Relaxed crystal structures

ZnTi2GeS6 (P-3m1), relaxed in r2SCAN+rVV10:
{"group": "P-3m1", "cell": {"a": 3.441, "c": 17.88}, "sites": [["Zn", "1a", 0, 0, 0], ["Ti", "2d", "1/3", "2/3", 0.1778], ["Ge", "1b", 0, 0, 0.5], ["S", "2c", 0, 0, 0.2508], ["S", "2d", "1/3", "2/3", 0.4231], ["S", "2d", "1/3", "2/3", 0.914]]}

ZnTi2GeS6 (Cm), relaxed in r2SCAN+rVV10:
{"group": "Cm", "cell": {"a": 16.597, "b": 3.526, "c": 7.061, "beta": 107.5}, "sites": [["Zn", "2a", 0.0905, 0, 0.795], ["Ge", "2a", 0.952, 0, 0.27], ["Ti", "2a", 0.354, 0, 0.7157], ["Ti", "2a", 0.6825, 0, 0.3432], ["S", "2a", 0.1864, 0, 0.1163], ["S", "2a", 0.8491, 0, 0.9462], ["S", "2a", 0.533, 0, 0.2054], ["S", "2a", 0.4978, 0, 0.7181], ["S", "2a", 0.8321, 0, 0.4702], ["S", "2a", 0.1863, 0, 0.5982]]}

ZnTi2GeS6 (P-1), relaxed in r2SCAN+rVV10:
{"group": "P-1", "cell": {"a": 6.181, "b": 6.165, "c": 11.973, "alpha": 81.3, "beta": 92.48, "gamma": 119.66}, "sites": [["Ge", "2i", 0.8211, 0.6436, 0.0489], ["Ti", "2i", 0.1444, 0.219, 0.2689], ["Ti", "2i", 0.4891, 0.9223, 0.245], ["S", "2i", 0.4555, 0.6042, 0.1383], ["S", "2i", 0.8322, 0.2677, 0.1409], ["S", "2i", 0.1782, 0.976, 0.1374], ["S", "2i", 0.1681, 0.5394, 0.377], ["S", "2i", 0.7947, 0.8894, 0.3705], ["S", "2i", 0.4436, 0.1667, 0.3753], ["Zn", "2i", 0.792, 0.5146, 0.4227]]}

ZnTi2GeS6 (Pna21), relaxed in r2SCAN+rVV10:
{"group": "Pna2_1", "cell": {"a": 6.123, "b": 10.681, "c": 11.855}, "sites": [["Ge", "4a", 0.1567, 0.1598, 0.58], ["Ti", "4a", 0.6612, 0.0081, 0.7912], ["Zn", "4a", 0.1696, 0.1595, 0.9734], ["Ti", "4a", 0.8226, 0.1627, 0.2873], ["S", "4a", 0.9986, 0.3296, 0.4019], ["S", "4a", 0.508, 0.4813, 0.4112], ["S", "4a", 0.6554, 1.0113, 0.1727], ["S", "4a", 0.1597, 0.1634, 0.1739], ["S", "4a", 0.838, 0.1663, 0.6886], ["S", "4a", 0.5234, 0.1529, 0.9194]]}

ZnTi2GeS6 (Pm), relaxed in r2SCAN+rVV10:
{"group": "Pm", "cell": {"a": 5.853, "b": 3.482, "c": 78.208, "beta": 89.08}, "sites": [["S", "1a", 0.3333, 0, 0], ["S", "1b", 0.8333, 0.5, -0.0003], ["Ti", "1a", -0.0061, 0, 0.0178], ["Ti", "1b", 0.4963, 0.5, 0.0178], ["S", "1a", 0.6559, 0, 0.0357], ["S", "1b", 0.1554, 0.5, 0.0356], ["S", "1a", 0.3105, 0, 0.0729], ["S", "1b", 0.8105, 0.5, 0.0729], ["Ti", "1a", -0.0301, 0, 0.0906], ["Ti", "1b", 0.4698, 0.5, 0.0906], ["S", "1a", 0.6322, 0, 0.1088], ["S", "1b", 0.1323, 0.5, 0.1088], ["Ge", "1a", 0.2835, 0, 0.1433], ["Ge", "1b", 0.7833, 0.5, 0.1433], ["S", "1a", -0.0555, 0, 0.1604], ["S", "1b", 0.4445, 0.5, 0.1604], ["S", "1a", 0.5975, 0, 0.1981], ["S", "1b", 0.0975, 0.5, 0.1981], ["Ti", "1a", 0.2585, 0, 0.216], ["Ti", "1b", 0.7585, 0.5, 0.216], ["S", "1a", -0.0804, 0, 0.2339], ["S", "1b", 0.4196, 0.5, 0.2339], ["S", "1a", 0.5746, 0, 0.2709], ["S", "1b", 0.0746, 0.5, 0.2709], ["Ti", "1a", 0.2341, 0, 0.2887], ["Ti", "1b", 0.7341, 0.5, 0.2887], ["S", "1a", -0.1036, 0, 0.3069], ["S", "1b", 0.3964, 0.5, 0.3069], ["Ge", "1a", 0.5474, 0, 0.3414], ["Ge", "1b", 0.0474, 0.5, 0.3414], ["S", "1a", 0.2086, 0, 0.3585], ["S", "1b", 0.7086, 0.5, 0.3585], ["S", "1a", -0.1383, 0, 0.3963], ["S", "1b", 0.3617, 0.5, 0.3963], ["Ti", "1a", 0.5226, 0, 0.4142], ["Ti", "1b", 0.0226, 0.5, 0.4142], ["S", "1a", 0.1837, 0, 0.4321], ["S", "1b", 0.6837, 0.5, 0.4321], ["S", "1a", -0.1616, 0, 0.4691], ["S", "1b", 0.3384, 0.5, 0.4691], ["Ti", "1a", 0.4978, 0, 0.4869], ["Ti", "1b", -0.0022, 0.5, 0.4869], ["S", "1a", 0.1602, 0, 0.505], ["S", "1b", 0.6602, 0.5, 0.505], ["Ge", "1a", -0.1887, 0, 0.5394], ["Ge", "1b", 0.3113, 0.5, 0.5394], ["S", "1a", 0.4724, 0, 0.5565], ["S", "1b", -0.0276, 0.5, 0.5565], ["S", "1a", -0.1917, 0, 0.5958], ["S", "1b", 0.3082, 0.5, 0.5958], ["Ti", "1a", 0.4693, 0, 0.6137], ["Ti", "1b", -0.0307, 0.5, 0.6137], ["S", "1a", 0.1305, 0, 0.6316], ["S", "1b", 0.6303, 0.5, 0.6316], ["S", "1a", -0.2169, 0, 0.6688], ["S", "1b", 0.2863, 0.5, 0.669], ["Ti", "1a", 0.4471, 0, 0.6871], ["Ti", "1b", -0.0538, 0.5, 0.6865], ["S", "1a", 0.1048, 0, 0.7045], ["S", "1b", 0.609, 0.5, 0.705], ["Ge", "1a", -0.1222, 0, 0.7401], ["S", "1b", 0.1418, 0.5, 0.7452], ["Zn", "1b", 0.3875, 0.5, 0.7684], ["S", "1a", 0.6517, 0, 0.768], ["Zn", "1a", -0.1143, 0, 0.7918], ["S", "1b", 0.1467, 0.5, 0.7923], ["Zn", "1b", 0.3806, 0.5, 0.8161], ["S", "1a", 0.6421, 0, 0.8158], ["Zn", "1a", -0.1248, 0, 0.8396], ["S", "1b", 0.1366, 0.5, 0.8398], ["Zn", "1b", 0.37, 0.5, 0.8637], ["S", "1a", 0.6316, 0, 0.8634], ["Zn", "1a", -0.1348, 0, 0.8872], ["S", "1b", 0.1266, 0.5, 0.8875], ["Zn", "1b", 0.3602, 0.5, 0.9114], ["S", "1a", 0.6213, 0, 0.911], ["Zn", "1a", -0.1502, 0, 0.935], ["S", "1b", 0.1152, 0.5, 0.9352], ["Ge", "1b", 0.3252, 0.5, 0.963], ["S", "1a", 0.594, 0, 0.9582]]}

ZnTi2GeS6 (Pm), relaxed in r2SCAN+rVV10:
{"group": "Pm", "cell": {"a": 5.774, "b": 3.473, "c": 20.675, "beta": 85.19}, "sites": [["S", "1a", 0.3333, 0, 0], ["S", "1b", 0.8317, 0.5, 0.0002], ["Ti", "1a", 0.9776, 0, 0.0681], ["Ti", "1b", 0.4751, 0.5, 0.0698], ["S", "1a", 0.6203, 0, 0.1372], ["S", "1b", 0.1187, 0.5, 0.137], ["S", "1a", 0.2369, 0, 0.2788], ["S", "1b", 0.7396, 0.5, 0.2795], ["Ti", "1a", 0.8831, 0, 0.3486], ["Ti", "1b", 0.3826, 0.5, 0.3464], ["S", "1a", 0.5238, 0, 0.4154], ["S", "1b", 0.0271, 0.5, 0.4169], ["Ge", "1a", 0.2584, 0, 0.5499], ["S", "1b", 0.5201, 0.5, 0.5699], ["Zn", "1b", 0.7427, 0.5, 0.6593], ["S", "1a", 0.0102, 0, 0.6557], ["Zn", "1a", 0.2158, 0, 0.7477], ["S", "1b", 0.4815, 0.5, 0.7507], ["Ge", "1b", 0.6653, 0.5, 0.8568], ["S", "1a", 0.94, 0, 0.837]]}

ZnTi2GeS6 (Pmn21), relaxed in r2SCAN+rVV10:
{"group": "Pmn2_1", "cell": {"a": 3.479, "b": 20.913, "c": 5.709}, "sites": [["Ti", "2a", 0, 0.1591, -0.0501], ["Ti", "2a", 0, 0.7003, 0.5], ["Zn", "2a", 0, 0.9646, 0.9357], ["Ge", "2a", 0, 0.4359, 0.0105], ["S", "2a", 0, 0.0524, 0.1815], ["S", "2a", 0, 0.8826, 0.2129], ["S", "2a", 0, 0.8005, 0.7094], ["S", "2a", 0, 0.258, 0.7457], ["S", "2a", 0, 0.344, 0.253], ["S", "2a", 0, 0.6025, 0.2633]]}

ZnTi2GeS6 (Pmn21), no spin, relaxed in r2SCAN+rVV10:
{"group": "Pmn2_1", "cell": {"a": 3.482, "b": 62.845, "c": 5.696}, "sites": [["Zn", "2a", 0, 0.986, 0.9501], ["S", "2a", 0, 0.0158, 0.186], ["Zn", "2a", 0, 0.0464, 0.9517], ["S", "2a", 0, 0.9561, 0.1877], ["Zn", "2a", 0, 0.9271, 0.941], ["S", "2a", 0, 0.0767, 0.1844], ["S", "2a", 0, 0.9003, 0.2193], ["Ti", "2a", 0, 0.1129, 0.9598], ["S", "2a", 0, 0.8739, 0.7209], ["S", "2a", 0, 0.1462, 0.761], ["Ti", "2a", 0, 0.8402, 0.5163], ["S", "2a", 0, 0.1738, 0.2752], ["S", "2a", 0, 0.8069, 0.2887], ["Ge", "2a", 0, 0.2047, 0.0428], ["Ge", "2a", 0, 0.7524, -0.2152], ["S", "2a", 0, 0.2611, 0.0417], ["S", "2a", 0, 0.7223, 0.0353], ["Ti", "2a", 0, 0.2932, 0.2871], ["S", "2a", 0, 0.6915, 0.5421], ["S", "2a", 0, 0.3247, 0.5275], ["Ti", "2a", 0, 0.6599, -0.2174], ["S", "2a", 0, 0.3555, 0.0379], ["S", "2a", 0, 0.6284, 0.026], ["Ti", "2a", 0, 0.387, 0.2812], ["S", "2a", 0, 0.5976, 0.5371], ["S", "2a", 0, 0.4186, 0.5224], ["Ti", "2a", 0, 0.566, -0.2216], ["S", "2a", 0, 0.4495, 0.03], ["S", "2a", 0, 0.5343, 0.0263], ["Ge", "2a", 0, 0.4792, 0.2835]]}

ZnTi2GeS6 (Pnma), relaxed in r2SCAN+rVV10:
{"group": "Pnma", "cell": {"a": 39.494, "b": 3.502, "c": 5.72}, "sites": [["Zn", "4c", 0.2311, 0.75, 0.2655], ["S", "4c", 0.2224, 0.25, 1.0129], ["S", "4c", 0.188, 0.75, 0.5442], ["Ti", "4c", 0.1662, 0.25, 0.7801], ["S", "4c", 0.1449, 0.75, 1.0403], ["S", "4c", 0.1135, 0.25, 0.5785], ["Ti", "4c", 0.0925, 0.75, 0.8337], ["S", "4c", 0.0683, 0.25, 1.0844], ["S", "4c", 0.0396, 0.75, 0.5999], ["Ge", "4c", 0.0202, 0.25, 0.8455]]}

ZnTi2GeS6 (Pm), relaxed in r2SCAN+rVV10:
{"group": "Pm", "cell": {"a": 5.693, "b": 3.497, "c": 80.496, "beta": 89.71}, "sites": [["Zn", "1a", 0.775, 0, 0.0118], ["S", "1b", 0.5116, 0.5, 0.011], ["Zn", "1b", 0.2721, 0.5, 0.0342], ["S", "1a", 0.0087, 0, 0.0353], ["Zn", "1a", 0.7725, 0, 0.0591], ["S", "1b", 0.5095, 0.5, 0.0574], ["Zn", "1b", 0.2602, 0.5, 0.08], ["S", "1a", 0.0042, 0, 0.0829], ["S", "1b", 0.538, 0.5, 0.1009], ["Ti", "1a", 0.777, 0, 0.1111], ["S", "1b", 0.0386, 0.5, 0.1214], ["S", "1a", 0.5761, 0, 0.1371], ["Ti", "1b", 0.8321, 0.5, 0.1473], ["S", "1a", 0.0841, 0, 0.1592], ["S", "1b", 0.5969, 0.5, 0.1734], ["Ge", "1a", 0.844, 0, 0.1828], ["Ge", "1b", 0.1493, 0.5, 0.2028], ["S", "1a", 0.3932, 0, 0.2126], ["S", "1b", 0.9014, 0.5, 0.2259], ["Ti", "1a", 0.1494, 0, 0.2382], ["S", "1b", 0.3958, 0.5, 0.2497], ["S", "1a", 0.9097, 0, 0.2626], ["Ti", "1b", 0.1557, 0.5, 0.2745], ["S", "1a", 0.4005, 0, 0.2864], ["S", "1b", 0.9115, 0.5, 0.2991], ["Ti", "1a", 0.1562, 0, 0.3108], ["S", "1b", 0.4028, 0.5, 0.3228], ["S", "1a", 0.9171, 0, 0.3359], ["Ti", "1b", 0.164, 0.5, 0.3471], ["S", "1a", 0.413, 0, 0.3595], ["S", "1b", 0.9218, 0.5, 0.373], ["Ge", "1a", 0.1675, 0, 0.3825], ["Ge", "1b", 0.4583, 0.5, 0.4029], ["S", "1a", 0.7039, 0, 0.4124], ["S", "1b", 0.2127, 0.5, 0.4259], ["Ti", "1a", 0.4614, 0, 0.4384], ["S", "1b", 0.7084, 0.5, 0.4495], ["S", "1a", 0.2233, 0, 0.4626], ["Ti", "1b", 0.47, 0.5, 0.4747], ["S", "1a", 0.7148, 0, 0.4863], ["S", "1b", 0.2263, 0.5, 0.499], ["Ti", "1a", 0.4719, 0, 0.5111], ["S", "1b", 0.7165, 0.5, 0.5228], ["S", "1a", 0.2322, 0, 0.5358], ["Ti", "1b", 0.477, 0.5, 0.5476], ["S", "1a", 0.7307, 0, 0.5591], ["S", "1b", 0.2378, 0.5, 0.5731], ["Ge", "1a", 0.4874, 0, 0.5826], ["Ge", "1b", 0.705, 0.5, 0.6162], ["S", "1a", 0.4615, 0, 0.6267], ["S", "1b", 0.9537, 0.5, 0.6396], ["Ti", "1a", 0.7052, 0, 0.6518], ["S", "1b", 0.459, 0.5, 0.6636], ["S", "1a", 0.9437, 0, 0.6763], ["Ti", "1b", 0.6977, 0.5, 0.6882], ["S", "1a", 0.4518, 0, 0.7003], ["S", "1b", 0.9391, 0.5, 0.7129], ["Ti", "1a", 0.6936, 0, 0.7247], ["S", "1b", 0.4457, 0.5, 0.7367], ["S", "1a", 0.9293, 0, 0.7497], ["Ti", "1b", 0.6812, 0.5, 0.761], ["S", "1a", 0.4316, 0, 0.7734], ["S", "1b", 0.9216, 0.5, 0.7867], ["Ge", "1a", 0.6762, 0, 0.7965], ["Ge", "1b", 0.3709, 0.5, 0.8165], ["S", "1a", 0.1223, 0, 0.8259], ["S", "1b", 0.6074, 0.5, 0.8402], ["Ti", "1a", 0.3536, 0, 0.852], ["S", "1b", 0.096, 0.5, 0.8622], ["S", "1a", 0.5565, 0, 0.8779], ["Ti", "1b", 0.2934, 0.5, 0.8882], ["S", "1a", 0.0528, 0, 0.8984], ["S", "1b", 0.5163, 0.5, 0.9164], ["Zn", "1a", 0.772, 0, 0.9193], ["S", "1a", 0.0179, 0, 0.9419], ["Zn", "1b", 0.2811, 0.5, 0.9402], ["S", "1b", 0.5139, 0.5, 0.964], ["Zn", "1a", 0.7772, 0, 0.9651], ["S", "1a", 0.0132, 0, 0.9883], ["Zn", "1b", 0.2768, 0.5, 0.9875]]}

ZnTi2GeS6 (Pnma), relaxed in r2SCAN+rVV10:
{"group": "Pnma", "cell": {"a": 79.683, "b": 3.508, "c": 5.656}, "sites": [["Zn", "4c", 0.2375, 0.25, 0.6833], ["S", "4c", 0.2388, 0.75, 0.4205], ["Zn", "4c", 0.2149, 0.75, 0.1881], ["S", "4c", 0.2137, 0.25, 0.9212], ["Ge", "4c", 0.1865, 0.25, 0.7088], ["S", "4c", 0.1921, 0.75, 0.4391], ["Ge", "4c", 0.1648, 0.75, 0.0307], ["S", "4c", 0.1538, 0.25, 0.2651], ["S", "4c", 0.142, 0.75, 0.7668], ["Ti", "4c", 0.1288, 0.25, 0.0088], ["S", "4c", 0.117, 0.75, 0.2542], ["S", "4c", 0.1044, 0.25, 0.7641], ["Ti", "4c", 0.0921, 0.75, 0.0093], ["S", "4c", 0.08, 0.25, 0.2533], ["S", "4c", 0.0676, 0.75, 0.7615], ["Ti", "4c", 0.0552, 0.25, 0.0056], ["S", "4c", 0.043, 0.75, 0.2501], ["S", "4c", 0.0307, 0.25, 0.7577], ["Ti", "4c", 0.0184, 0.75, 0.0021], ["S", "4c", 0.0061, 0.25, 0.2463]]}

ZnTi2GeS6 (I41/amd), relaxed in r2SCAN+rVV10:
{"group": "I4_1/amd", "origin": 2, "cell": {"a": 7.121, "c": 30.828}, "sites": [["Zn", "8e", 0, 0.25, 0.0421], ["Ge", "8d", 0, 0, 0.5], ["Ti", "16h", 0, 0.0172, 0.1664], ["S", "16h", 0, 0.5129, 0.0867], ["S", "16h", 0, 0.5122, 0.4184], ["S", "16h", 0, 0.4984, 0.7566]]}

ZnTi2GeS6 (Imma), relaxed in r2SCAN:
{"group": "Imma", "cell": {"a": 7.126, "b": 21.556, "c": 10.219}, "sites": [["Zn", "8h", 0, 0.5821, 0.1273], ["Ge", "4b", 0, 0, 0.5], ["Ge", "4d", 0.25, 0.25, 0.75], ["Ti", "8h", 0, 0.8267, 0.5058], ["Ti", "8g", 0.25, 0.4087, 0.25], ["S", "8i", 0.2623, 0.25, 0.9957], ["S", "8h", 0, 0.3345, 0.2539], ["S", "16j", 0.2598, 0.5873, 0.9876], ["S", "8h", 0, 0.4904, 0.2518], ["S", "8h", 0, 0.6656, 0.2711]]}

ZnTi2GeS6 (I41/amd), relaxed in r2SCAN:
{"group": "I4_1/amd", "origin": 2, "cell": {"a": 7.167, "c": 30.914}, "sites": [["Zn", "8e", 0, 0.25, 0.0424], ["Ge", "8d", 0, 0, 0.5], ["Ti", "16h", 0, 0.0172, 0.1667], ["S", "16h", 0, 0.5135, 0.0869], ["S", "16h", 0, 0.5153, 0.4185], ["S", "16h", 0, 0.4983, 0.7565]]}

ZnTi2GeS6 (Cm), relaxed in r2SCAN:
{"group": "Cm", "cell": {"a": 6.219, "b": 10.837, "c": 6.102, "beta": 88.62}, "sites": [["Ge", "2a", 0, 0, 0], ["Ti", "4b", -0.0155, 0.3239, 0.0276], ["S", "2a", 0.3386, 0, 0.249], ["S", "4b", 0.8167, 0.1688, 0.2526], ["S", "2a", 0.6467, 0, 0.8097], ["S", "4b", 0.1719, 0.1755, 0.8029], ["Zn", "2a", 0.6575, 0, 0.442]]}

ZnTi2GeS6 (Imma), relaxed in r2SCAN+rVV10:
{"group": "Imma", "cell": {"a": 7.075, "b": 21.417, "c": 10.167}, "sites": [["Zn", "8h", 0, 0.082, 0.3715], ["Ti", "8g", 0.25, 0.5923, 0.25], ["Ti", "8h", 0, 0.1734, 0.9919], ["Ge", "4a", 0, 0, 0], ["Ge", "4c", 0.25, 0.25, 0.25], ["S", "8h", 0, 0.0098, 0.7528], ["S", "8h", 0, 0.1658, 0.2283], ["S", "8h", 0, 0.1674, 0.7511], ["S", "8i", 0.241, 0.25, 0.0044], ["S", "16j", 0.24, 0.087, 0.9882]]}
